Relaxed surfaces of BaS4Se3 (P3)

Miller indices refer to the conventional cell with roughly a = 13.3 Å, c = 4.4 Å. A slab's termination, or an adsorbate's site, needn't be the most stable one. Unless it was free, the lattice is the bulk crystal's, which may come from another functional.

A (10-10) slab (3 Ba, 12 S and 9 Se atoms), relaxed in PBEsol with the first 9 atoms held:
24
Lattice="4.3894 0 0 0 12.9979 0 0 0 25.6945" pbc="T T F"
Ba 0.003 2.695 11.451
S 2.182 4.824 11.81
S 1.584 9.217 12.21
S 2.129 11.223 12.38
S 2.129 1.227 13.329
Se 3.555 6.904 13.64
Se 0.272 4.916 14.373
Ba 0.003 12.116 14.591
Se 0.272 8.474 15.053
S 2.169 10.505 7.893
S 1.558 1.705 8.589
Se 2.685 3.623 8.568
S 1.633 8.69 8.668
S 1.536 5.04 9.871
Ba 0.001 11.117 9.949
S 2.099 0.558 10.243
Se 2.761 8.242 10.555
S 1.537 2.063 15.148
S 2.188 10.739 16.265
Se 3.514 4.533 16.409
Se 2.695 1.168 16.85
Se 3.578 8.136 17.138
S 1.56 12.316 17.422
Se 0.203 6.117 17.78

A (01-11) slab (9 Ba, 36 S and 27 Se atoms), relaxed in PBEsol with the first 26 atoms held:
72
Lattice="12.9979 0 0 6.4989 12.082 0 0 0 27.9605" pbc="T T F"
Se 13.391 5.177 11.882
S 18.27 10.012 11.989
S 4.416 8.115 12.144
Ba 1.813 1.925 12.861
S 7.157 6.019 12.969
S 8.756 7.305 13.102
Ba 10.303 0.502 13.416
Se 12.593 10.24 13.431
Se 5.33 6.987 13.844
S 4.362 3.633 13.899
S 11.299 3.729 13.854
S 2.566 4.602 14.156
S 7.977 2.57 14.314
Se 15.019 7.631 14.448
Ba 7.381 9.659 14.557
Se 11.381 6.978 14.703
Se 14.58 9.959 14.728
Se 9.398 4.197 14.932
S 12.45 2.388 14.962
Se 11.023 9.325 14.975
S 3.781 0.369 15.164
S 8.174 0.959 15.577
S 1.775 0.408 15.734
Se 4.77 2.309 15.668
Se 13.391 6.771 15.971
S 18.27 11.606 16.079
S 5.142 8.992 7.157
S 5.718 5.402 8.115
S 6.648 10.049 8.088
Se 4.556 7.203 8.596
Ba 1.909 0.189 9.003
S 7.545 5.286 8.952
Se 12.591 8.6 9.377
Ba 16.953 10.949 9.362
S 11.375 2.127 9.661
S 4.364 2.031 9.786
S 2.524 2.95 9.937
S 8.082 0.933 10.003
Se 15.033 5.987 10.357
Ba 7.299 7.921 10.443
Se 9.435 2.613 10.644
Se 11.416 5.386 10.574
Se 14.587 8.336 10.611
S 12.469 0.785 10.831
Se 10.993 7.706 10.9
S 10.323 10.844 11.057
S 14.709 11.473 11.357
Se 4.761 0.746 11.59
S 8.312 10.825 11.635
S 17.464 9.697 16.255
Ba 14.713 3.577 17.062
S 7.207 7.62 17.12
S 8.862 8.847 17.135
Se 12.621 11.907 17.504
Ba 10.129 2.223 17.645
S 4.269 5.248 17.659
S 11.27 5.179 17.995
Se 5.384 8.621 17.988
S 15.581 6.288 18.153
Se 15.089 9.309 18.434
Ba 7.671 11.244 18.479
S 7.944 4.189 18.689
Se 11.504 8.589 18.797
Se 14.599 11.662 18.791
S 3.662 1.845 18.865
S 12.411 3.774 18.981
Se 11.105 10.94 19.086
Se 9.496 5.721 19.238
Se 4.788 3.746 19.26
S 1.772 1.851 19.7
S 8.123 2.512 19.834
Se 13.534 8.354 19.934

A (11-20) slab (6 Ba, 24 S and 18 Se atoms), relaxed in PBEsol with the first 27 atoms held:
48
Lattice="4.3894 0 0 0 22.513 0 0 0 32.0889" pbc="T T F"
S 2.129 9.524 12.373
Se 3.555 1.652 12.516
Se 0.272 5.806 13.313
S 1.591 16.673 13.579
Ba 0.003 13.859 13.803
S 1.591 20.375 14.399
Se 0.272 2.385 14.503
S 2.182 22.334 14.596
Ba 0.003 9.191 14.733
S 2.129 11.649 14.695
Se 3.555 4.452 14.942
S 2.182 15.523 15.178
S 2.182 7.168 15.487
Se 2.758 19.084 15.819
S 1.584 11.478 16.701
Ba 0.003 21.976 16.725
S 1.584 3.163 17.337
S 1.591 7.978 17.282
Se 0.272 14.322 17.444
Se 2.758 9.853 17.69
S 1.584 19.128 17.721
Se 3.555 16.41 17.803
S 2.129 1.341 18.193
Se 2.758 4.832 18.25
S 2.129 20.78 18.872
Se 3.555 12.908 19.015
Se 0.272 17.063 19.812
S 1.579 9.133 7.881
S 2.154 11.081 8.103
Se 2.702 7.8 9.294
Ba 4.373 10.622 10.203
S 1.585 14.412 10.816
Se 0.19 3.068 10.954
S 1.543 7.877 11.231
Se 3.513 5.131 11.357
S 2.09 12.584 11.679
Se 2.742 16.064 11.755
S 1.631 5.393 20.114
Ba 0.003 2.642 20.246
Se 0.243 13.639 20.983
S 2.097 0.362 21.218
Ba 4.388 20.419 21.232
Se 3.586 15.692 21.428
S 2.172 4.215 21.696
S 2.177 18.364 21.968
S 1.549 0.154 23.219
S 1.542 19.126 23.765
Se 2.686 21.011 24.184

A (11-21) slab (9 Ba, 36 S and 27 Se atoms), relaxed in PBEsol with the first 26 atoms held:
72
Lattice="13.719 0 0 -4.7529 12.8694 0 0 0 26.5324" pbc="T T F"
Se 4.221 11.421 11.357
Ba 3.121 3.54 11.537
Se 0.14 7.988 11.841
S 2.404 0.42 12.097
S 4.48 0.508 12.29
S 0.204 2.639 12.478
S -0.711 4.513 12.505
S 9.081 7.299 12.541
Ba 9.801 10.455 12.652
S 6.486 9.698 12.86
Se 10.83 4.307 12.967
Se 1.689 6.597 13.004
Ba 11.165 0.886 13.173
Se 3.587 8.037 13.199
Se 6.976 7.558 13.28
Se -0.554 9.362 13.67
Se 1.288 10.863 13.877
S 10.406 7.785 14.036
S 5.028 3.476 14.155
S 3.698 12.771 14.209
Se 5.041 1.237 14.327
S 7.123 10.909 14.435
S 3.138 4.191 14.535
S 8.453 1.918 14.614
Se 2.817 9.405 14.995
Ba 1.716 1.524 15.175
Se -0.951 5.312 7.067
Ba 3.534 5.534 7.783
Se 1.505 10.219 8.154
S 3.969 2.48 8.362
S 6.015 2.25 8.626
S 0.458 5.628 8.707
S -3.149 9.516 8.738
S 1.537 3.811 8.902
S 8.007 11.929 8.958
Ba -2.413 12.644 9.121
Se 3.036 8.742 9.195
Se 8.439 9.789 9.408
Se 4.928 10.173 9.473
Ba 12.365 3.316 9.621
S 6.09 5.622 9.697
Se 0.851 11.502 10.028
Se 7.482 0.128 10.311
S -1.877 9.916 10.303
Se 6.493 3.497 10.377
S 13.324 0.299 10.544
S 9.779 1.989 10.541
S 4.314 6.261 10.544
S 9.693 3.98 11.066
S -3.672 11.33 15.585
Se -1.389 5.869 15.725
S -1.6 11.498 15.721
S 12.502 0.572 16.028
S 11.648 2.448 16.001
Ba 8.542 8.684 16.355
Se 9.478 2.288 16.56
S 7.987 5.441 16.55
Se 0.296 4.488 16.764
Ba 4.882 11.734 16.812
S 5.526 8.095 16.86
Se 2.05 6.097 16.97
Se 5.975 5.986 17.373
Se 11.154 6.813 17.546
Se 0.535 9.532 17.521
S 3.696 1.693 17.591
Se -0.919 12.294 17.704
S 9.444 5.468 18.05
S 1.837 2.318 18.109
S 6.28 9.343 18.298
S 2.55 10.442 18.402
Se 1.079 7.521 18.575
S 2.541 12.439 18.558

A (2-1-11) slab (9 Ba, 36 S and 27 Se atoms), relaxed in PBEsol with the first 26 atoms held:
72
Lattice="13.719 0 0 -4.7529 12.8694 0 0 0 26.5393" pbc="T T F"
S 2.362 0.36 11.364
Se 11.191 4.824 11.537
S 9.472 3.379 11.594
Se 2.158 12.112 11.948
Ba 3.123 3.543 12.038
S 6.046 4.938 12.052
Se 4.457 9.287 12.626
S 4.534 6.196 12.653
Se 4.395 11.671 12.664
S 8.485 12.865 12.664
S 9.847 1.906 12.978
S -1.916 9.79 13.151
S 7.5 11.153 13.335
S 0.302 5.968 13.691
S 10.099 8.76 13.666
Se 6.806 3.77 13.814
S 5.493 1.963 13.906
Ba 12.571 2.905 14.04
Se 1.01 9.238 13.984
Se 1.024 11.628 13.989
S 1.567 4.594 14.622
Ba -2.512 12.474 14.561
Se 3.268 8.863 14.655
Se 8.741 10.091 14.862
S 3.767 2.375 15.002
Se -1.124 6.84 15.175
Se 10.691 0.896 7.046
S 8.64 0.339 7.379
S 6.786 11.362 8.266
S 4.554 2.889 8.351
Se 0.775 10.049 8.43
Ba 1.752 1.429 8.612
S 8.639 12.18 8.632
S 3.011 4.122 8.924
Se 3.055 7.259 9.115
Se 3.005 9.648 9.063
S 3.645 12.591 9.267
S 7.302 7.779 9.381
S 9.237 7.518 9.831
Se 6.449 9.711 9.998
Se 5.381 1.783 10.118
S -1.096 3.976 10.059
S -0.673 12.818 10.237
Ba 11.143 0.823 10.346
Se -0.379 7.214 10.41
Se -0.418 9.597 10.432
S 0.155 2.594 10.997
Ba 9.669 10.333 10.953
Se 1.877 6.842 11.116
S 10.87 5.382 15.316
Se 8.401 1.269 15.549
S 7.233 6.953 15.564
Ba 4.297 5.871 15.921
Se 5.93 11.209 16.137
Se 10.629 0.757 16.215
S 1.076 2.048 16.462
S 5.994 8.286 16.509
S 11.328 3.917 16.678
S -0.382 11.626 16.685
S 1.81 7.726 17.047
Se 8.065 5.508 17.063
S 6.608 3.828 17.245
S 0.103 0.39 17.266
S -2.109 10.742 17.34
Ba 0.349 5.146 17.456
Se 7.341 0.69 17.623
Se 2.545 11.158 17.585
Ba 4.053 1.515 17.89
Se 4.773 10.724 18.144
S 5.076 4.285 18.55
S 2.719 6.577 18.493
Se -3.299 12.143 18.641

A (2-1-11) slab (9 Ba, 36 S and 27 Se atoms), relaxed in PBEsol with the first 26 atoms held:
72
Lattice="13.719 0 0 -4.7529 12.8694 0 0 0 26.5393" pbc="T T F"
S 2.362 0.36 11.364
Se 11.191 4.824 11.537
S 9.472 3.379 11.594
Se 2.158 12.112 11.948
Ba 3.123 3.543 12.038
S 6.046 4.938 12.052
Se 4.457 9.287 12.626
S 4.534 6.196 12.653
Se 4.395 11.671 12.664
S 8.485 12.865 12.664
S 9.847 1.906 12.978
S -1.916 9.79 13.151
S 7.5 11.153 13.335
S 0.302 5.968 13.691
S 10.099 8.76 13.666
Se 6.806 3.77 13.814
S 5.493 1.963 13.906
Ba 12.571 2.905 14.04
Se 1.01 9.238 13.984
Se 1.024 11.628 13.989
S 1.567 4.594 14.622
Ba -2.512 12.474 14.561
Se 3.268 8.863 14.655
Se 8.741 10.091 14.862
S 3.767 2.375 15.002
Se -1.124 6.84 15.175
Se 10.653 1.064 7.085
S 8.619 0.465 7.447
S 6.795 11.361 8.255
S 4.557 2.888 8.351
Se 0.765 10.042 8.42
Ba 1.752 1.429 8.61
S 8.642 12.188 8.625
S 3.015 4.121 8.928
Se 2.997 9.638 9.042
Se 3.048 7.248 9.103
S 3.667 12.543 9.274
S 7.294 7.797 9.377
S 9.228 7.527 9.837
Se 6.454 9.752 9.965
Se 5.384 1.779 10.115
S -1.093 3.977 10.063
S -0.674 12.816 10.237
Ba 11.145 0.822 10.338
Se -0.384 7.21 10.407
Se -0.419 9.595 10.428
Ba 9.673 10.332 10.944
S 0.158 2.596 11.001
Se 1.872 6.839 11.107
S 10.871 5.383 15.314
Se 8.406 1.279 15.545
S 7.237 6.96 15.574
Ba 4.307 5.864 15.904
Se 5.931 11.216 16.138
Se 10.632 0.763 16.214
S 1.077 2.047 16.464
S 5.988 8.288 16.513
S 11.32 3.917 16.677
S -0.386 11.621 16.687
Se 8.066 5.515 17.074
S 1.806 7.7 17.065
S 6.607 3.835 17.246
S 0.101 0.398 17.284
S -2.115 10.748 17.352
Ba 0.342 5.127 17.457
Se 7.345 0.704 17.623
Se 2.552 11.175 17.591
Ba 4.053 1.51 17.888
Se 4.778 10.738 18.15
S 2.733 6.543 18.488
S 5.077 4.283 18.554
Se -3.296 12.155 18.656

A (10-11) slab (18 Ba, 72 S and 54 Se atoms), relaxed in PBEsol with the first 54 atoms held:
144
Lattice="13.719 0 0 -1.4044 22.8938 0 0 0 28.17" pbc="T T F"
Se 7.678 1.413 12.035
S 2.48 2.959 11.989
Se 0.117 12.86 12.035
S 8.637 14.406 11.989
S 7.357 9.408 12.091
S -0.204 20.855 12.091
Se 8.827 4.927 12.289
Se 1.265 16.374 12.289
S 1.844 1.023 12.436
S 8.001 12.47 12.436
S 4.424 6.902 12.693
S 10.581 18.349 12.693
Se 9.52 2.704 12.828
Se 1.958 14.151 12.828
S 2.534 7.695 12.854
S 8.691 19.142 12.854
S 5.157 11.363 13.208
S 11.315 22.81 13.208
Se 5.379 4.026 13.307
S -0.115 5.015 13.268
S 3.082 11.173 13.3
Se 11.537 15.473 13.307
S 6.042 16.462 13.268
S 9.239 22.62 13.3
Se 1.99 4.345 13.674
Ba 10.116 10.319 13.741
Se 8.148 15.792 13.674
Ba 2.554 21.766 13.741
Se 6.149 1.829 13.824
Se 12.307 13.276 13.824
S 12.279 3.689 14.113
Se 7.277 5.262 14.071
S 4.717 15.136 14.113
Se -0.285 16.709 14.071
S 12.827 8.607 14.198
S 5.266 20.054 14.198
Se 2.521 9.315 14.41
Se 8.678 20.762 14.41
Ba 5.845 8.555 14.882
Ba 12.003 20.002 14.882
S 9.678 7.189 15.01
S 2.116 18.636 15.01
S 12.83 10.421 15.167
S 5.268 21.868 15.167
Ba 0.57 1.752 15.437
Ba 6.727 13.199 15.437
Se 11.855 7.054 15.498
Se 4.293 18.501 15.498
Se 9.083 0.658 16.124
S 3.884 2.204 16.079
Se 1.521 12.105 16.124
S 10.042 13.651 16.079
S 8.762 8.653 16.181
S 1.2 20.1 16.181
S 7.139 14.528 7.823
Se 6.051 2.231 8.021
S 1.195 3.516 8.108
Se 0.109 16.755 8.063
Se 7.228 5.63 8.245
S 7.637 19.873 8.495
S 3.02 7.583 8.557
S 6.473 12.76 8.627
Se 1.634 15.043 8.599
S 0.626 1.632 8.682
Se 7.998 3.451 8.658
S 4.572 17.028 8.651
S 11.885 5.459 8.777
S 1.187 8.406 8.798
S 9.319 18.806 8.785
Se 10.296 15.757 8.856
Se 6.623 16.208 9.141
S 11.453 0.538 9.205
Se 3.722 4.988 9.34
S 3.605 12.092 9.333
S 9.413 0.431 9.373
Se 0.303 5.068 9.429
S 1.578 11.856 9.62
Se 12.146 16.997 9.697
Se 4.602 2.679 9.8
Ba 8.767 11.093 9.755
Se 10.687 13.684 9.827
S 3.158 16.095 9.836
Ba 1.299 22.649 9.774
S 10.573 4.383 9.874
Se 5.763 6.056 10.05
S 11.422 9.287 10.107
S 3.915 20.764 10.171
Se 7.297 21.366 10.179
Se 1.12 9.86 10.52
Ba 4.309 9.32 10.742
Ba 10.438 20.815 10.794
S 8.269 7.937 10.913
S 0.73 19.4 10.915
S 11.479 11.111 11.075
S 3.953 22.586 11.134
Ba 12.728 2.56 11.204
Ba 5.239 13.913 11.267
Se 10.44 7.761 11.419
Se 2.895 19.241 11.457
Se 2.772 15.618 16.321
S 3.325 0.242 16.537
Se 10.382 4.133 16.471
S 9.454 11.703 16.49
S 6.104 5.936 16.602
S 11.854 17.559 16.747
Se 10.983 1.854 16.904
Se 3.388 13.375 16.913
S 10.092 18.516 17.192
S 6.466 10.499 17.265
S 4.587 7.122 17.384
Se -0.772 14.716 17.396
S -0.996 21.888 17.44
Se 6.887 3.356 17.471
S 7.396 15.562 17.594
S 1.283 4.094 17.72
Se 7.61 1.051 17.949
Se 3.46 3.512 17.871
Ba 11.677 9.402 17.94
Se 0.039 12.552 17.933
Se 9.527 14.92 17.869
Ba 4.23 21.108 17.891
Se 0.334 7.223 17.961
S 1.205 9.228 18.039
Se 1.173 15.93 18.105
S 10.762 21.885 18.167
Se 8.866 4.395 18.286
S -0.018 2.628 18.39
S 6.073 14.184 18.352
S 4.992 10.996 18.62
Ba -0.098 19 18.698
Ba 7.436 7.558 18.754
Se 10.327 19.86 18.98
Ba 2.115 0.808 19.259
Ba 8.023 12.019 19.257
Se 4.185 8.898 19.434
S 6.188 19.359 19.737
S 6.612 21.338 19.705
S 0.95 10.136 19.819
S 10.176 7.718 20.005
S 9.373 9.631 19.998
S 2.708 19.168 20.032
S 1.916 21.097 20.104
Se 2.86 9.651 21.167
Se 4.595 18.886 21.204
